Relaxed structures from a DFT study of WCl6 adsorbed on bare anatase TiO2(101)

They can include metastable forms and reference structures, such as a clean host or a free molecule. Learned potentials proposed many of the starting structures, and made any amorphous part.

A slab (Cl6O96Ti48W), relaxed in r2SCAN+rVV10 with the first 36 atoms held:
151
Lattice="11.3252 0 0 0 10.2475 0 0 0 34" pbc="T T F"
O 3.773 1.525 5
O 7.548 1.525 5
O 11.323 1.525 5
O 1.885 6.649 5
O 5.661 6.649 5
O 9.436 6.649 5
O 1.886 3.627 5.66
O 5.661 3.627 5.66
O 9.436 3.627 5.66
O 3.773 8.751 5.66
O 7.548 8.751 5.66
O 11.323 8.751 5.66
Ti 3.774 3.12 5.878
Ti 7.549 3.12 5.878
Ti 11.324 3.12 5.878
Ti 1.886 8.243 5.878
Ti 5.661 8.243 5.878
Ti 9.436 8.243 5.878
Ti 3.773 0.345 6.408
Ti 7.548 0.345 6.408
Ti 11.323 0.345 6.408
O 3.773 5.083 6.402
O 7.548 5.083 6.402
O 11.323 5.083 6.402
Ti 1.885 5.469 6.408
Ti 5.66 5.469 6.408
Ti 9.435 5.469 6.408
O 1.886 10.207 6.402
O 5.661 10.207 6.402
O 9.436 10.207 6.402
O 3.773 2.171 7.378
O 7.549 2.171 7.378
O 11.324 2.171 7.378
O 1.886 7.295 7.378
O 5.661 7.295 7.378
O 9.436 7.295 7.378
O 7.548 10.168 8.446
O 1.886 5.032 8.464
O 5.658 5.039 8.453
O 9.439 5.039 8.453
O 3.774 10.168 8.457
O 11.323 10.168 8.457
Ti 3.775 1.666 9.316
Ti 7.548 1.678 9.317
Ti 11.321 1.666 9.316
Ti 1.886 6.791 9.306
Ti 5.662 6.794 9.32
Ti 9.435 6.794 9.32
O 1.886 2.076 9.367
O 5.659 2.076 9.369
O 9.438 2.076 9.369
O 0.002 7.189 9.378
O 3.769 7.189 9.378
O 7.548 7.197 9.367
O 1.886 8.686 9.929
O 5.658 8.691 9.938
O 9.439 8.691 9.937
O 0.002 3.566 9.959
O 3.77 3.566 9.959
O 7.548 3.566 9.957
Ti 1.886 3.932 10.013
Ti 5.658 3.953 10
Ti 9.439 3.953 10
Ti 0.001 9.069 10.011
Ti 3.771 9.069 10.011
Ti 7.548 9.077 9.986
O 0.015 0.624 10.848
O 3.756 0.624 10.848
O 7.548 0.62 10.832
O 5.664 5.739 10.841
O 9.433 5.739 10.841
O 1.886 5.725 10.851
O 7.548 8.676 11.943
O 1.886 3.513 12.032
O 5.639 3.542 11.969
O 9.458 3.542 11.969
O 0.015 8.67 11.959
O 3.756 8.67 11.96
Ti 3.775 0.212 12.801
Ti 7.548 0.224 12.796
Ti 11.321 0.212 12.801
O 5.654 0.617 12.842
O 9.442 0.617 12.842
Ti 1.886 5.342 12.759
Ti 5.663 5.332 12.812
Ti 9.433 5.332 12.812
O 1.886 0.617 12.911
O 0.005 5.715 12.859
O 3.766 5.715 12.859
O 7.548 5.709 12.864
O 7.548 2.101 13.413
O 5.664 7.217 13.401
O 9.433 7.217 13.401
O 0.006 2.075 13.538
O 3.766 2.075 13.538
Ti 5.66 2.493 13.506
Ti 9.437 2.493 13.506
O 1.886 7.205 13.455
Ti 3.774 7.596 13.514
Ti 7.548 7.622 13.472
Ti 11.322 7.596 13.513
Ti 1.886 2.465 13.604
O 3.793 9.376 14.322
O 7.548 9.383 14.318
O 11.304 9.376 14.321
O 1.885 4.286 14.38
O 5.644 4.264 14.353
O 9.453 4.264 14.354
O 5.742 2.036 15.44
O 9.355 2.036 15.439
O 3.841 7.15 15.438
O 7.548 7.147 15.416
O 11.256 7.149 15.438
O 1.885 2.139 15.733
Ti 1.886 3.971 16.237
Ti 3.87 8.972 16.321
Ti 11.227 8.972 16.32
O 1.886 9.394 16.282
O 5.696 9.375 16.321
O 9.401 9.375 16.321
Ti 5.657 3.87 16.398
Ti 9.44 3.87 16.398
O 7.548 4.244 16.382
O 0.002 4.261 16.415
O 3.77 4.262 16.414
Ti 7.548 8.958 16.383
Ti 5.69 1.097 16.944
Ti 9.406 1.096 16.944
O 1.886 5.834 16.95
Ti 7.548 6.196 16.922
O 3.828 0.591 17.042
O 11.268 0.591 17.042
Ti 3.78 6.228 17.032
Ti 11.316 6.228 17.032
Ti 1.885 0.763 17.095
O 5.681 5.708 17.137
O 9.415 5.708 17.137
O 7.548 0.545 17.207
O 5.646 2.694 17.81
O 9.449 2.693 17.81
O 7.549 7.807 17.791
O 3.823 7.895 17.775
O 11.274 7.895 17.774
O 1.885 3.289 18.291
Cl 1.885 0.053 19.234
Cl 0.208 5.429 19.487
Cl 3.564 5.429 19.487
W 1.887 3.748 20.014
Cl 0.217 2.408 20.686
Cl 3.558 2.408 20.681
Cl 1.887 4.842 22.07

A slab (Cl6O96Ti48W), relaxed in r2SCAN+rVV10 with the first 36 atoms held:
151
Lattice="11.3252 0 0 0 10.2475 0 0 0 34" pbc="T T F"
O 3.773 1.525 5
O 7.548 1.525 5
O 11.323 1.525 5
O 1.885 6.649 5
O 5.661 6.649 5
O 9.436 6.649 5
O 1.886 3.627 5.66
O 5.661 3.627 5.66
O 9.436 3.627 5.66
O 3.773 8.751 5.66
O 7.548 8.751 5.66
O 11.323 8.751 5.66
Ti 3.774 3.12 5.878
Ti 7.549 3.12 5.878
Ti 11.324 3.12 5.878
Ti 1.886 8.243 5.878
Ti 5.661 8.243 5.878
Ti 9.436 8.243 5.878
Ti 3.773 0.345 6.408
Ti 7.548 0.345 6.408
Ti 11.323 0.345 6.408
O 3.773 5.083 6.402
O 7.548 5.083 6.402
O 11.323 5.083 6.402
Ti 1.885 5.469 6.408
Ti 5.66 5.469 6.408
Ti 9.435 5.469 6.408
O 1.886 10.207 6.402
O 5.661 10.207 6.402
O 9.436 10.207 6.402
O 3.773 2.171 7.378
O 7.549 2.171 7.378
O 11.324 2.171 7.378
O 1.886 7.295 7.378
O 5.661 7.295 7.378
O 9.436 7.295 7.378
O 7.549 10.168 8.446
O 1.886 5.032 8.464
O 5.658 5.039 8.453
O 9.439 5.039 8.453
O 3.774 10.168 8.457
O 11.323 10.168 8.457
Ti 3.776 1.665 9.316
Ti 7.549 1.678 9.317
Ti 11.322 1.666 9.316
Ti 1.886 6.79 9.306
Ti 5.662 6.794 9.32
Ti 9.436 6.794 9.32
O 1.886 2.076 9.367
O 5.659 2.075 9.369
O 9.439 2.075 9.369
O 0.003 7.189 9.378
O 3.77 7.189 9.378
O 7.549 7.196 9.367
O 1.886 8.686 9.929
O 5.659 8.691 9.937
O 9.44 8.691 9.937
O 0.002 3.565 9.959
O 3.77 3.565 9.959
O 7.549 3.566 9.957
Ti 1.886 3.932 10.013
Ti 5.659 3.953 10
Ti 9.439 3.953 10
Ti 0.002 9.069 10.01
Ti 3.771 9.069 10.01
Ti 7.549 9.076 9.986
O 0.016 0.623 10.848
O 3.757 0.623 10.848
O 7.549 0.619 10.832
O 5.665 5.739 10.841
O 9.433 5.739 10.841
O 1.887 5.724 10.851
O 7.549 8.675 11.942
O 1.887 3.512 12.031
O 5.64 3.542 11.969
O 9.459 3.542 11.969
O 0.016 8.669 11.959
O 3.757 8.669 11.959
Ti 3.776 0.211 12.801
Ti 7.55 0.223 12.796
Ti 11.323 0.211 12.8
O 5.655 0.616 12.843
O 9.444 0.616 12.842
Ti 1.887 5.341 12.759
Ti 5.664 5.33 12.812
Ti 9.435 5.33 12.812
O 1.887 0.616 12.911
O 0.006 5.714 12.858
O 3.768 5.714 12.858
O 7.55 5.708 12.865
O 7.549 2.1 13.412
O 5.665 7.216 13.4
O 9.434 7.216 13.4
O 0.007 2.074 13.538
O 3.767 2.074 13.537
Ti 5.661 2.492 13.505
Ti 9.438 2.492 13.505
O 1.887 7.204 13.454
Ti 3.776 7.595 13.513
Ti 7.55 7.621 13.471
Ti 11.323 7.595 13.513
Ti 1.887 2.464 13.603
O 3.794 9.374 14.321
O 7.55 9.381 14.318
O 11.305 9.374 14.321
O 1.887 4.285 14.379
O 5.645 4.263 14.353
O 9.454 4.263 14.353
O 5.743 2.034 15.439
O 9.356 2.034 15.439
O 3.842 7.148 15.438
O 7.55 7.145 15.415
O 11.257 7.148 15.438
O 1.888 2.138 15.733
Ti 1.887 3.97 16.237
Ti 3.872 8.97 16.32
Ti 11.227 8.97 16.32
O 1.887 9.391 16.282
O 5.698 9.373 16.32
O 9.402 9.373 16.32
Ti 5.659 3.869 16.398
Ti 9.441 3.869 16.397
O 7.55 4.242 16.382
O 0.003 4.26 16.415
O 3.771 4.26 16.415
Ti 7.549 8.956 16.383
Ti 5.692 1.095 16.943
Ti 9.407 1.095 16.943
Ti 7.55 6.194 16.922
O 3.83 0.589 17.041
O 11.27 0.589 17.04
O 1.887 5.833 16.95
Ti 3.782 6.226 17.032
Ti 11.318 6.227 17.032
Ti 1.887 0.76 17.094
O 5.683 5.706 17.137
O 9.417 5.706 17.137
O 7.55 0.543 17.206
O 5.649 2.691 17.809
O 9.451 2.691 17.809
O 7.55 7.805 17.791
O 3.825 7.894 17.774
O 11.275 7.894 17.774
O 1.887 3.293 18.294
Cl 1.886 0.055 19.234
Cl 0.208 5.433 19.487
Cl 3.565 5.432 19.488
W 1.886 3.752 20.015
Cl 0.216 2.413 20.686
Cl 3.556 2.413 20.688
Cl 1.885 4.849 22.071
